Relaxed structures: P-62m CaAgAs(10-10) on Pm-3m BaSnO3(100)

3 cells of CaAgAs(10-10) on 5 of BaSnO3(100), with [0001] along [010]; the film is strained by −3.3% and −4.3% in the plane and +3.1% along its normal. The learned potential PET-MAD placed the film on the substrate, for up to three pairs of terminations. DFT then relaxed up to 6 Å on each side of the interface, with the rest of the substrate held and the rest of the film rigid, and the same atoms of each slab alone.

The interface (36 Ag, 36 As, 25 Ba, 36 Ca, 75 O and 25 Sn atoms), relaxed in r2SCAN+rVV10:
233
Lattice="4.1233 0 0 0 20.6164 0 0 0 60.48" pbc="T T F"
O 2.059 2.06 7.772
O 2.059 6.183 7.772
O 2.059 10.307 7.772
O 2.059 14.43 7.772
O 2.059 18.553 7.772
Ba 0.001 -0.001 7.896
Ba 0.001 4.122 7.896
Ba 0.001 8.245 7.896
Ba 0.001 12.369 7.896
Ba 0.001 16.492 7.896
O 2.062 -0.002 9.833
O 0 2.06 9.832
Sn 2.061 2.059 9.811
O 2.062 4.122 9.833
O 0 6.183 9.832
Sn 2.061 6.183 9.811
O 2.062 8.245 9.833
O 0 10.307 9.832
Sn 2.061 10.306 9.811
O 2.062 12.368 9.833
O 0 14.43 9.832
Sn 2.061 14.429 9.811
O 2.062 16.491 9.833
O 0 18.553 9.832
Sn 2.061 18.552 9.811
O 2.061 2.062 11.882
Ba 4.121 4.12 11.911
O 2.061 6.185 11.882
Ba 4.121 8.244 11.911
O 2.061 10.309 11.882
Ba 4.121 12.367 11.911
O 2.061 14.432 11.882
Ba 4.121 16.49 11.911
O 2.061 18.555 11.882
Ba 4.121 20.614 11.911
O 2.062 0 13.945
O 0 2.062 13.945
Sn 2.062 2.062 13.945
O 2.062 4.123 13.945
O 0 6.185 13.945
Sn 2.062 6.185 13.945
O 2.062 8.246 13.945
O 0 10.308 13.945
Sn 2.062 10.308 13.945
O 2.062 12.37 13.945
O 0 14.431 13.945
Sn 2.062 14.431 13.945
O 2.062 16.493 13.945
O 0 18.555 13.945
Sn 2.062 18.555 13.945
Ba 0 0 16.007
O 2.062 2.062 16.007
Ba 0 4.123 16.007
O 2.062 6.185 16.007
Ba 0 8.246 16.007
O 2.062 10.308 16.007
Ba 0 12.37 16.007
O 2.062 14.431 16.007
Ba 0 16.493 16.007
O 2.062 18.555 16.007
O 2.062 0 18.069
O 0 2.062 18.069
Sn 2.062 2.062 18.069
O 2.062 4.123 18.069
O 0 6.185 18.069
Sn 2.062 6.185 18.069
O 2.062 8.246 18.069
O 0 10.308 18.069
Sn 2.062 10.308 18.069
O 2.062 12.37 18.069
O 0 14.431 18.069
Sn 2.062 14.431 18.069
O 2.062 16.493 18.069
O 0 18.555 18.069
Sn 2.062 18.555 18.069
Ba 0 0 20.13
O 2.062 2.062 20.13
Ba 0 4.123 20.13
O 2.062 6.185 20.13
Ba 0 8.246 20.13
O 2.062 10.308 20.13
Ba 0 12.37 20.13
O 2.062 14.431 20.13
Ba 0 16.493 20.13
O 2.062 18.555 20.13
O 2.062 12.361 22.099
O 2.062 0.011 22.194
O 0 2.058 22.216
Sn 2.062 2.066 22.196
O 2.062 4.12 22.188
O 0 6.182 22.202
Sn 2.062 6.185 22.21
O 2.062 8.248 22.214
O 0 10.275 22.187
Sn 2.062 10.32 22.191
O 0 14.436 22.168
Sn 2.062 14.408 22.183
O 2.062 16.483 22.196
Sn 2.062 18.548 22.187
O 0 18.564 22.19
Ba 0 4.167 24.221
Ba 0 8.263 24.187
Ba 0 12.371 24.2
O 2.062 14.252 24.235
Ba 0 16.413 24.178
O 2.062 18.663 24.241
Ba 0 20.59 24.205
O 2.062 2.086 24.293
O 2.062 6.066 24.294
O 2.062 10.505 24.263
O 2.062 8.325 25.812
O 2.062 16.44 25.831
O 0.001 14.194 26.171
Sn 2.062 2.026 26.347
O 0.001 2.1 26.338
Sn 2.062 10.265 26.336
Sn 2.062 14.498 26.338
Sn 2.062 18.384 26.289
O 0.001 5.991 26.357
Sn 2.062 6.394 26.411
O 2.062 20.56 26.428
O 0.001 10.523 26.46
O 0.001 18.63 26.475
O 2.062 4.151 26.649
O 2.062 12.318 26.771
Ca 0.001 4.115 27.756
Ca 0.001 20.477 27.845
Ca 0.001 12.586 27.893
As 2.063 7.641 28.875
As 2.063 14.926 28.916
As 2.063 1.649 29.029
Ag 2.063 17.546 29.228
Ag 2.063 10.238 29.312
Ag 2.063 3.95 29.965
As 0.002 11.432 30.8
Ca 0.001 15.582 30.834
As 0.002 18.549 30.788
Ag 2.063 20.183 30.819
Ca 0.002 8.507 30.89
Ag 2.063 13.167 30.868
Ca 0.001 1.863 31.08
Ag 2.063 6.428 31.179
As 0.001 4.813 31.261
Ag 2.063 10.71 32.502
Ag 2.063 17.598 32.481
Ag 2.063 3.838 32.793
As 2.063 14.996 33.039
As 2.063 1.226 33.131
As 2.063 8.173 33.146
Ca 0.002 12.952 33.523
Ca 0.002 19.806 33.552
Ca 0.002 6.175 33.752
Ca 0.002 2.678 34.74
Ca 0.002 9.55 34.74
Ca 0.002 16.422 34.74
As 2.063 4.702 35.258
As 2.063 11.574 35.258
As 2.063 18.446 35.258
Ag 2.062 0.426 35.758
Ag 2.062 7.298 35.758
Ag 2.062 14.17 35.758
As 0.001 1.264 37.386
Ag 2.061 2.949 37.383
Ca 0.002 5.248 37.387
As 0.001 8.136 37.386
Ag 2.061 9.821 37.383
Ca 0.002 12.12 37.387
As 0.001 15.008 37.386
Ag 2.061 16.693 37.383
Ca 0.002 18.992 37.387
Ag 2.064 0.427 39.013
Ag 2.064 7.299 39.013
Ag 2.064 14.171 39.013
As 2.063 4.701 39.515
As 2.063 11.573 39.515
As 2.063 18.446 39.515
Ca 0.002 2.676 40.031
Ca 0.002 9.549 40.031
Ca 0.002 16.421 40.031
Ca 0.002 6.114 41.154
Ca 0.002 12.986 41.154
Ca 0.002 19.858 41.154
As 2.063 1.266 41.671
As 2.063 8.138 41.671
As 2.063 15.01 41.671
Ag 2.062 3.862 42.172
Ag 2.062 10.734 42.172
Ag 2.062 17.606 42.172
Ca 0.002 1.812 43.801
As 0.001 4.7 43.799
Ag 2.061 6.385 43.796
Ca 0.002 8.684 43.801
As 0.001 11.572 43.799
Ag 2.061 13.257 43.796
Ca 0.002 15.556 43.801
As 0.001 18.444 43.799
Ag 2.061 20.129 43.796
Ag 2.064 3.863 45.427
Ag 2.064 10.735 45.427
Ag 2.064 17.608 45.427
As 2.063 1.265 45.929
As 2.063 8.137 45.929
As 2.063 15.01 45.929
Ca 0.002 6.112 46.445
Ca 0.002 12.985 46.445
Ca 0.002 19.857 46.445
Ca 0.002 2.678 47.567
Ca 0.002 9.55 47.567
Ca 0.002 16.422 47.567
As 2.062 4.699 48.044
As 2.062 11.571 48.044
As 2.062 18.444 48.044
Ag 2.061 0.412 48.578
Ag 2.061 7.284 48.578
Ag 2.061 14.156 48.578
As 4.123 1.269 50.195
Ag 2.061 2.975 50.175
Ca 4.122 5.224 50.227
As 4.123 8.141 50.195
Ag 2.061 9.847 50.175
Ca 4.122 12.097 50.227
As 4.123 15.013 50.195
Ag 2.061 16.719 50.175
Ca 4.122 18.969 50.227
Ag 2.063 0.218 51.63
Ag 2.063 7.09 51.63
Ag 2.063 13.962 51.63
As 2.059 4.615 52.338
As 2.059 11.487 52.338
As 2.059 18.359 52.338
Ca 4.121 2.761 52.745
Ca 4.121 9.633 52.745
Ca 4.121 16.506 52.745

The strained slab of P-62m CaAgAs(10-10) alone (36 Ag, 36 As and 36 Ca atoms), relaxed in r2SCAN+rVV10:
108
Lattice="4.1233 0 0 0 20.6164 0 0 0 38.4" pbc="T T F"
Ca 0.004 6.189 7.031
Ca 0.004 13.061 7.031
Ca 0.004 19.933 7.031
As 2.065 1.155 7.43
As 2.065 8.027 7.43
As 2.065 14.899 7.43
Ag 2.066 3.638 8.16
Ag 2.066 10.51 8.16
Ag 2.066 17.382 8.16
Ca 0.004 1.783 9.554
As 0.004 4.703 9.565
Ag 2.066 6.407 9.601
Ca 0.004 8.655 9.554
As 0.004 11.575 9.565
Ag 2.066 13.28 9.601
Ca 0.004 15.527 9.554
As 0.004 18.447 9.565
Ag 2.066 20.152 9.601
Ag 2.066 3.845 11.222
Ag 2.066 10.717 11.222
Ag 2.066 17.589 11.222
As 2.066 1.245 11.722
As 2.066 8.117 11.722
As 2.066 14.989 11.722
Ca 0.005 6.093 12.228
Ca 0.005 12.965 12.228
Ca 0.005 19.837 12.228
Ca 0.005 2.654 13.338
Ca 0.005 9.526 13.338
Ca 0.005 16.398 13.338
As 2.067 4.678 13.856
As 2.067 11.55 13.856
As 2.067 18.422 13.856
Ag 2.066 0.402 14.356
Ag 2.066 7.274 14.356
Ag 2.066 14.146 14.356
As 0.004 1.24 15.983
Ag 2.065 2.925 15.98
Ca 0.005 5.224 15.985
As 0.004 8.112 15.983
Ag 2.065 9.797 15.98
Ca 0.005 12.096 15.985
As 0.004 14.984 15.983
Ag 2.065 16.669 15.98
Ca 0.005 18.968 15.985
Ag 2.067 0.403 17.611
Ag 2.067 7.275 17.611
Ag 2.067 14.147 17.611
As 2.067 4.677 18.113
As 2.067 11.549 18.113
As 2.067 18.422 18.113
Ca 0.005 2.652 18.629
Ca 0.005 9.524 18.629
Ca 0.005 16.397 18.629
Ca 0.005 6.09 19.751
Ca 0.005 12.962 19.751
Ca 0.005 19.834 19.751
As 2.067 1.242 20.269
As 2.067 8.114 20.269
As 2.067 14.986 20.269
Ag 2.066 3.837 20.769
Ag 2.066 10.71 20.769
Ag 2.066 17.582 20.769
Ca 0.005 1.788 22.398
As 0.004 4.676 22.397
Ag 2.065 6.361 22.394
Ca 0.005 8.66 22.398
As 0.004 11.548 22.397
Ag 2.065 13.233 22.394
Ca 0.005 15.532 22.398
As 0.004 18.42 22.397
Ag 2.065 20.105 22.394
Ag 2.067 3.839 24.024
Ag 2.067 10.711 24.024
Ag 2.067 17.583 24.024
As 2.067 1.241 24.526
As 2.067 8.113 24.526
As 2.067 14.986 24.526
Ca 0.005 6.088 25.042
Ca 0.005 12.96 25.042
Ca 0.005 19.833 25.042
Ca 0.005 2.654 26.165
Ca 0.005 9.526 26.165
Ca 0.005 16.398 26.165
As 2.066 4.675 26.641
As 2.066 11.547 26.641
As 2.066 18.419 26.641
Ag 2.065 0.388 27.175
Ag 2.065 7.26 27.175
Ag 2.065 14.132 27.175
As 0.003 1.245 28.792
Ag 2.064 2.951 28.773
Ca 0.003 5.2 28.824
As 0.003 8.117 28.792
Ag 2.064 9.823 28.773
Ca 0.003 12.072 28.824
As 0.003 14.989 28.792
Ag 2.064 16.695 28.773
Ca 0.003 18.945 28.824
Ag 2.067 0.194 30.228
Ag 2.067 7.066 30.228
Ag 2.067 13.938 30.228
As 2.063 4.591 30.935
As 2.063 11.463 30.935
As 2.063 18.335 30.935
Ca 0.002 2.737 31.343
Ca 0.002 9.609 31.343
Ca 0.002 16.481 31.343

The interface (36 Ag, 36 As, 25 Ba, 36 Ca, 75 O and 25 Sn atoms), relaxed in r2SCAN+rVV10:
233
Lattice="4.1233 0 0 0 20.6164 0 0 0 60.48" pbc="T T F"
O 2.059 2.06 7.787
O 2.059 6.183 7.787
O 2.059 10.307 7.787
O 2.059 14.43 7.787
O 2.059 18.553 7.787
Ba 0.001 -0.001 7.911
Ba 0.001 4.122 7.911
Ba 0.001 8.245 7.911
Ba 0.001 12.369 7.911
Ba 0.001 16.492 7.911
O 2.062 -0.002 9.847
O 0 2.06 9.847
Sn 2.061 2.059 9.826
O 2.062 4.122 9.847
O 0 6.183 9.847
Sn 2.061 6.183 9.826
O 2.062 8.245 9.847
O 0 10.307 9.847
Sn 2.061 10.306 9.826
O 2.062 12.368 9.847
O 0 14.43 9.847
Sn 2.061 14.429 9.826
O 2.062 16.491 9.847
O 0 18.553 9.847
Sn 2.061 18.552 9.826
O 2.061 2.062 11.896
Ba 4.121 4.12 11.925
O 2.061 6.185 11.896
Ba 4.121 8.244 11.925
O 2.061 10.309 11.896
Ba 4.121 12.367 11.925
O 2.061 14.432 11.896
Ba 4.121 16.49 11.925
O 2.061 18.555 11.896
Ba 4.121 20.614 11.925
O 2.062 0 13.96
O 0 2.062 13.96
Sn 2.062 2.062 13.96
O 2.062 4.123 13.96
O 0 6.185 13.96
Sn 2.062 6.185 13.96
O 2.062 8.246 13.96
O 0 10.308 13.96
Sn 2.062 10.308 13.96
O 2.062 12.37 13.96
O 0 14.431 13.96
Sn 2.062 14.431 13.96
O 2.062 16.493 13.96
O 0 18.555 13.96
Sn 2.062 18.555 13.96
Ba 0 0 16.021
O 2.062 2.062 16.021
Ba 0 4.123 16.021
O 2.062 6.185 16.021
Ba 0 8.246 16.021
O 2.062 10.308 16.021
Ba 0 12.37 16.021
O 2.062 14.431 16.021
Ba 0 16.493 16.021
O 2.062 18.555 16.021
O 2.062 0 18.083
O 0 2.062 18.083
Sn 2.062 2.062 18.083
O 2.062 4.123 18.083
O 0 6.185 18.083
Sn 2.062 6.185 18.083
O 2.062 8.246 18.083
O 0 10.308 18.083
Sn 2.062 10.308 18.083
O 2.062 12.37 18.083
O 0 14.431 18.083
Sn 2.062 14.431 18.083
O 2.062 16.493 18.083
O 0 18.555 18.083
Sn 2.062 18.555 18.083
Ba 0 0 20.145
O 2.062 2.062 20.145
Ba 0 4.123 20.145
O 2.062 6.185 20.145
Ba 0 8.246 20.145
O 2.062 10.308 20.145
Ba 0 12.37 20.145
O 2.062 14.431 20.145
Ba 0 16.493 20.145
O 2.062 18.555 20.145
O 2.062 20.609 22.118
Sn 2.062 2.038 22.208
O 0.001 2.054 22.208
O 2.062 4.103 22.217
O 0.001 6.199 22.206
Sn 2.062 6.172 22.205
O 2.062 8.271 22.244
Sn 2.062 10.329 22.226
O 2.062 12.371 22.169
O 0.001 14.432 22.209
Sn 2.062 14.425 22.21
O 2.062 16.494 22.22
O 0 18.529 22.203
Sn 2.062 18.569 22.198
O 0.001 10.306 22.253
Ba 0.001 0.01 24.218
Ba 0.001 4.024 24.231
Ba 0.001 8.241 24.206
Ba 0.001 12.418 24.248
Ba 0.001 16.483 24.153
O 2.063 1.87 24.281
O 2.063 6.235 24.25
O 2.063 10.472 24.35
O 2.063 14.284 24.287
O 2.062 18.761 24.269
O 2.062 16.562 25.751
O 2.063 4.016 25.933
O 0.002 1.745 26.292
Sn 2.064 5.992 26.301
O 2.064 8.321 26.257
O 0.002 14.348 26.273
Sn 2.062 18.463 26.316
Sn 2.063 2.07 26.419
Sn 2.064 10.391 26.443
Sn 2.063 14.666 26.379
O 0.002 6.199 26.499
O 0.002 10.442 26.572
O 0.001 18.618 26.591
O 2.063 20.468 26.779
O 2.063 12.481 26.856
Ca 0.004 8.149 27.627
Ca 0.001 0.014 27.936
Ca 0.001 12.846 27.972
As 2.071 15.761 28.895
Ag 0.013 17.56 29.045
As 2.069 2.337 29.057
Ag 0.008 4.032 29.247
As 2.069 9.207 29.319
Ag 0.008 10.678 29.706
Ag 0.01 15.144 30.493
Ag 0.01 1.468 30.64
Ag 0.009 8.218 30.801
As 0.01 19.467 30.957
As 0.009 5.745 31.181
As 0.009 12.691 31.213
Ca 2.072 17.476 31.474
Ca 2.071 3.771 31.626
Ca 2.071 10.685 31.86
Ca 2.071 0.244 32.634
Ca 2.071 14.102 32.719
Ca 2.071 7.143 32.756
As 0.01 16.1 33.237
As 0.01 2.294 33.268
As 0.009 9.193 33.356
Ag 0.009 4.94 33.765
Ag 0.009 11.812 33.765
Ag 0.009 18.684 33.765
Ag 0.008 0.591 35.389
Ca 2.072 2.89 35.394
As 2.071 5.778 35.392
Ag 0.008 7.463 35.389
Ca 2.072 9.762 35.394
As 2.071 12.65 35.392
Ag 0.008 14.335 35.389
Ca 2.072 16.634 35.394
As 2.071 19.522 35.392
Ag 0.011 4.941 37.02
Ag 0.011 11.813 37.02
Ag 0.011 18.686 37.02
As 0.011 2.343 37.522
As 0.011 9.215 37.522
As 0.011 16.088 37.522
Ca 2.072 0.318 38.038
Ca 2.072 7.191 38.038
Ca 2.072 14.063 38.038
Ca 2.072 3.756 39.16
Ca 2.072 10.628 39.16
Ca 2.072 17.5 39.16
As 0.01 5.78 39.678
As 0.01 12.652 39.678
As 0.01 19.524 39.678
Ag 0.009 1.504 40.179
Ag 0.009 8.376 40.179
Ag 0.009 15.248 40.179
As 2.071 2.342 41.806
Ag 0.008 4.027 41.803
Ca 2.072 6.326 41.807
As 2.071 9.214 41.806
Ag 0.008 10.899 41.803
Ca 2.072 13.198 41.807
As 2.071 16.086 41.806
Ag 0.008 17.771 41.803
Ca 2.072 20.07 41.807
Ag 0.011 1.505 43.434
Ag 0.011 8.377 43.434
Ag 0.011 15.249 43.434
As 0.011 5.779 43.935
As 0.011 12.652 43.935
As 0.011 19.524 43.935
Ca 2.072 3.754 44.451
Ca 2.072 10.626 44.451
Ca 2.072 17.499 44.451
Ca 2.072 0.32 45.574
Ca 2.072 7.192 45.574
Ca 2.072 14.064 45.574
As 0.01 2.344 46.092
As 0.01 9.216 46.092
As 0.01 16.088 46.092
Ag 0.009 4.94 46.592
Ag 0.009 11.812 46.592
Ag 0.009 18.684 46.592
As 2.071 5.777 48.146
As 2.071 12.649 48.146
As 2.071 19.521 48.146
Ag 0.008 0.61 48.188
Ca 2.071 2.907 48.211
Ag 0.008 7.482 48.188
Ca 2.071 9.779 48.211
Ag 0.008 14.354 48.188
Ca 2.071 16.651 48.211
Ag 0.009 4.921 49.803
Ag 0.009 11.793 49.803
Ag 0.009 18.665 49.803
As 0.009 2.353 50.31
As 0.009 9.225 50.31
As 0.009 16.097 50.31
Ca 2.069 0.199 50.783
Ca 2.069 7.071 50.783
Ca 2.069 13.943 50.783
Ca 2.07 3.751 52.08
Ca 2.07 10.623 52.08
Ca 2.07 17.495 52.08
As 0.006 5.638 52.427
As 0.006 12.51 52.427
As 0.006 19.382 52.427
Ag 0.006 1.263 52.719
Ag 0.006 8.136 52.719
Ag 0.006 15.008 52.719

The strained slab of P-62m CaAgAs(10-10) alone (36 Ag, 36 As and 36 Ca atoms), relaxed in r2SCAN+rVV10:
108
Lattice="4.1233 0 0 0 20.6164 0 0 0 38.4" pbc="T T F"
As 2.084 2.31 7.297
As 2.084 9.182 7.296
As 2.083 16.054 7.299
Ca 2.082 6.33 7.437
Ca 2.083 13.202 7.437
Ca 2.082 20.074 7.437
Ag 0.022 3.878 7.623
Ag 0.023 10.75 7.622
Ag 0.022 17.622 7.624
Ag 0.022 1.454 8.952
Ag 0.022 8.326 8.951
Ag 0.021 15.199 8.955
As 0.021 5.779 9.466
As 0.021 12.651 9.466
As 0.021 19.523 9.467
Ca 2.083 3.68 10.001
Ca 2.083 10.552 10.001
Ca 2.083 17.424 10.002
Ca 2.083 0.302 11.127
Ca 2.083 7.174 11.127
Ca 2.083 14.046 11.127
As 0.021 2.311 11.667
As 0.022 9.183 11.667
As 0.022 16.055 11.668
Ag 0.021 4.918 12.139
Ag 0.021 11.79 12.139
Ag 0.021 18.662 12.139
Ag 0.02 0.569 13.763
Ca 2.084 2.868 13.768
As 2.083 5.756 13.766
Ag 0.02 7.441 13.763
Ca 2.084 9.74 13.768
As 2.083 12.628 13.766
Ag 0.02 14.313 13.763
Ca 2.084 16.612 13.768
As 2.083 19.5 13.766
Ag 0.023 4.92 15.394
Ag 0.023 11.792 15.394
Ag 0.023 18.664 15.394
As 0.022 2.322 15.896
As 0.022 9.194 15.896
As 0.022 16.066 15.896
Ca 2.084 0.297 16.412
Ca 2.084 7.169 16.412
Ca 2.084 14.041 16.412
Ca 2.084 3.734 17.534
Ca 2.084 10.606 17.534
Ca 2.084 17.479 17.534
As 0.022 5.758 18.052
As 0.022 12.63 18.052
As 0.022 19.502 18.052
Ag 0.021 1.482 18.552
Ag 0.021 8.354 18.552
Ag 0.021 15.226 18.552
As 2.083 2.32 20.18
Ag 0.02 4.005 20.177
Ca 2.084 6.304 20.181
As 2.083 9.192 20.18
Ag 0.02 10.877 20.177
Ca 2.084 13.176 20.181
As 2.083 16.064 20.18
Ag 0.02 17.749 20.177
Ca 2.084 20.048 20.181
Ag 0.023 1.484 21.807
Ag 0.023 8.356 21.807
Ag 0.023 15.228 21.807
As 0.022 5.758 22.309
As 0.022 12.63 22.309
As 0.022 19.502 22.309
Ca 2.084 3.733 22.825
Ca 2.084 10.605 22.825
Ca 2.084 17.477 22.825
Ca 2.084 0.298 23.947
Ca 2.084 7.17 23.947
Ca 2.084 14.043 23.947
As 0.022 2.322 24.465
As 0.022 9.194 24.465
As 0.022 16.066 24.465
Ag 0.021 4.918 24.966
Ag 0.021 11.79 24.966
Ag 0.021 18.662 24.966
As 2.083 5.755 26.52
As 2.083 12.627 26.52
As 2.083 19.499 26.52
Ag 0.02 0.589 26.562
Ca 2.083 2.885 26.585
Ag 0.02 7.461 26.562
Ca 2.083 9.758 26.585
Ag 0.02 14.333 26.562
Ca 2.083 16.63 26.585
Ag 0.021 4.899 28.177
Ag 0.021 11.771 28.177
Ag 0.021 18.643 28.177
As 0.021 2.331 28.684
As 0.021 9.204 28.684
As 0.021 16.076 28.684
Ca 2.081 0.177 29.156
Ca 2.081 7.05 29.156
Ca 2.081 13.922 29.156
Ca 2.082 3.729 30.454
Ca 2.082 10.601 30.454
Ca 2.082 17.474 30.454
As 0.018 5.616 30.8
As 0.018 12.488 30.8
As 0.018 19.36 30.8
Ag 0.018 1.242 31.092
Ag 0.018 8.114 31.092
Ag 0.018 14.986 31.092

The interface (36 Ag, 36 As, 25 Ba, 36 Ca, 75 O and 25 Sn atoms), relaxed in r2SCAN+rVV10:
233
Lattice="4.1233 0 0 0 20.6164 0 0 0 60.48" pbc="T T F"
O 2.059 2.06 7.864
O 2.059 6.183 7.864
O 2.059 10.307 7.864
O 2.059 14.43 7.864
O 2.059 18.553 7.864
Ba 0.001 -0.001 7.988
Ba 0.001 4.122 7.988
Ba 0.001 8.245 7.988
Ba 0.001 12.369 7.988
Ba 0.001 16.492 7.988
O 2.062 -0.002 9.925
O 0 2.06 9.924
Sn 2.061 2.059 9.903
O 2.062 4.122 9.925
O 0 6.183 9.924
Sn 2.061 6.183 9.903
O 2.062 8.245 9.925
O 0 10.307 9.924
Sn 2.061 10.306 9.903
O 2.062 12.368 9.925
O 0 14.43 9.924
Sn 2.061 14.429 9.903
O 2.062 16.491 9.925
O 0 18.553 9.924
Sn 2.061 18.552 9.903
O 2.061 2.062 11.974
Ba 4.121 4.12 12.003
O 2.061 6.185 11.974
Ba 4.121 8.244 12.003
O 2.061 10.309 11.974
Ba 4.121 12.367 12.003
O 2.061 14.432 11.974
Ba 4.121 16.49 12.003
O 2.061 18.555 11.974
Ba 4.121 20.614 12.003
O 2.062 0 14.037
O 0 2.062 14.037
Sn 2.062 2.062 14.037
O 2.062 4.123 14.037
O 0 6.185 14.037
Sn 2.062 6.185 14.037
O 2.062 8.246 14.037
O 0 10.308 14.037
Sn 2.062 10.308 14.037
O 2.062 12.37 14.037
O 0 14.431 14.037
Sn 2.062 14.431 14.037
O 2.062 16.493 14.037
O 0 18.555 14.037
Sn 2.062 18.555 14.037
Ba 0 0 16.099
O 2.062 2.062 16.099
Ba 0 4.123 16.099
O 2.062 6.185 16.099
Ba 0 8.246 16.099
O 2.062 10.308 16.099
Ba 0 12.37 16.099
O 2.062 14.431 16.099
Ba 0 16.493 16.099
O 2.062 18.555 16.099
O 2.062 0 18.16
O 0 2.062 18.16
Sn 2.062 2.062 18.16
O 2.062 4.123 18.16
O 0 6.185 18.16
Sn 2.062 6.185 18.16
O 2.062 8.246 18.16
O 0 10.308 18.16
Sn 2.062 10.308 18.16
O 2.062 12.37 18.16
O 0 14.431 18.16
Sn 2.062 14.431 18.16
O 2.062 16.493 18.16
O 0 18.555 18.16
Sn 2.062 18.555 18.16
Ba 0 0 20.222
O 2.062 2.062 20.222
Ba 0 4.123 20.222
O 2.062 6.185 20.222
Ba 0 8.246 20.222
O 2.062 10.308 20.222
Ba 0 12.37 20.222
O 2.062 14.431 20.222
Ba 0 16.493 20.222
O 2.062 18.555 20.222
O 2.062 8.238 22.207
O 2.062 -0.001 22.292
Sn 2.062 2.046 22.312
O 0 2.067 22.334
O 2.062 4.121 22.323
O 0 6.158 22.29
Sn 2.062 6.191 22.279
O 0 10.312 22.267
Sn 2.062 10.286 22.276
O 2.062 12.36 22.283
O 0 14.423 22.256
Sn 2.062 14.439 22.256
O 2.062 16.511 22.257
O 0 18.565 22.318
Sn 2.062 18.571 22.301
Ba 0.001 12.315 24.227
Ba 0.001 4.139 24.301
Ba 0.001 8.259 24.304
O 2.062 10.123 24.343
O 2.062 14.557 24.286
Ba 0 16.516 24.286
O 2.062 1.951 24.412
O 2.062 6.368 24.352
O 2.062 18.56 24.398
Ba 0.001 20.592 24.462
O 2.062 12.358 25.863
O 2.062 4.161 25.977
O 0.001 10.149 26.292
Sn 2.062 14.309 26.291
Sn 2.062 6.138 26.398
Sn 2.062 10.444 26.433
O 0.001 18.32 26.384
O 2.063 0.025 26.509
Sn 2.062 2.183 26.481
O 0.001 6.461 26.494
O 0.001 14.487 26.532
O 2.062 16.375 26.517
Sn 2.062 18.536 26.506
O 0.001 2.084 26.837
O 2.063 8.283 26.962
Ca 0.001 16.408 27.882
Ca 0.001 8.714 28.065
Ag 2.063 20.518 28.779
Ag 2.064 13.607 28.932
Ag 2.063 6.641 29.013
As 2.064 10.997 29.06
Ca 0.001 2.189 29.177
As 2.063 4.133 29.178
As 2.063 17.936 29.255
Ca 0.002 12.384 30.689
Ca 0.001 19.248 30.773
Ca 0.002 5.533 30.867
As 2.063 0.806 31.18
As 2.063 7.624 31.31
As 2.063 14.508 31.289
Ag 2.064 10.156 31.648
Ag 2.063 3.323 31.739
Ag 2.063 17.035 31.813
Ca 0.002 1.333 33.306
Ca 0.002 8.228 33.317
Ca 0.002 15.074 33.309
As 0.002 4.201 33.429
Ag 2.063 5.916 33.414
As 0.002 11.101 33.356
Ag 2.063 12.767 33.367
As 0.002 17.983 33.413
Ag 2.063 19.68 33.351
Ag 2.064 3.369 34.981
Ag 2.064 10.241 34.981
Ag 2.064 17.113 34.981
As 2.063 0.771 35.483
As 2.063 7.643 35.483
As 2.063 14.515 35.483
Ca 0.002 5.618 35.999
Ca 0.002 12.49 35.999
Ca 0.002 19.362 35.999
Ca 0.001 2.183 37.121
Ca 0.001 9.055 37.121
Ca 0.001 15.927 37.121
As 2.063 4.207 37.639
As 2.063 11.079 37.639
As 2.063 17.951 37.639
Ag 2.062 6.803 38.139
Ag 2.062 13.675 38.139
Ag 2.062 20.547 38.139
As 0 0.769 39.767
Ag 2.061 2.454 39.764
Ca 0.001 4.753 39.768
As 0 7.641 39.767
Ag 2.061 9.326 39.764
Ca 0.001 11.625 39.768
As 0 14.513 39.767
Ag 2.061 16.198 39.764
Ca 0.001 18.497 39.768
Ag 2.064 6.805 41.394
Ag 2.064 13.677 41.394
Ag 2.064 20.549 41.394
As 2.063 4.207 41.896
As 2.063 11.079 41.896
As 2.063 17.951 41.896
Ca 0.002 2.182 42.412
Ca 0.002 9.054 42.412
Ca 0.002 15.926 42.412
Ca 0.001 5.619 43.535
Ca 0.001 12.491 43.535
Ca 0.001 19.363 43.535
As 2.063 0.771 44.052
As 2.063 7.643 44.052
As 2.063 14.515 44.052
Ag 2.062 3.367 44.553
Ag 2.062 10.239 44.553
Ag 2.062 17.111 44.553
Ca 0.001 1.317 46.181
As 0 4.205 46.18
Ag 2.061 5.89 46.177
Ca 0.001 8.189 46.181
As 0 11.077 46.18
Ag 2.061 12.762 46.177
Ca 0.001 15.061 46.181
As 0 17.949 46.18
Ag 2.061 19.634 46.177
Ag 2.064 3.369 47.808
Ag 2.064 10.241 47.808
Ag 2.064 17.113 47.808
As 2.062 0.765 48.286
As 2.062 7.638 48.286
As 2.062 14.51 48.286
Ca 0.001 5.629 48.805
Ca 0.001 12.501 48.805
Ca 0.001 19.373 48.805
Ca 0.001 2.143 49.905
Ca 0.001 9.015 49.905
Ca 0.001 15.887 49.905
As 2.062 4.232 50.471
As 2.062 11.105 50.471
As 2.062 17.977 50.471
Ag 2.059 6.79 50.985
Ag 2.059 13.662 50.985
Ag 2.059 20.534 50.985
Ag 2.065 2.363 52.327
Ag 2.065 9.235 52.327
Ag 2.065 16.107 52.327
Ca 4.12 4.803 52.492
Ca 4.12 11.675 52.492
Ca 4.12 18.547 52.492
As 0.003 0.802 52.632
As 0.003 7.674 52.632
As 0.003 14.546 52.632
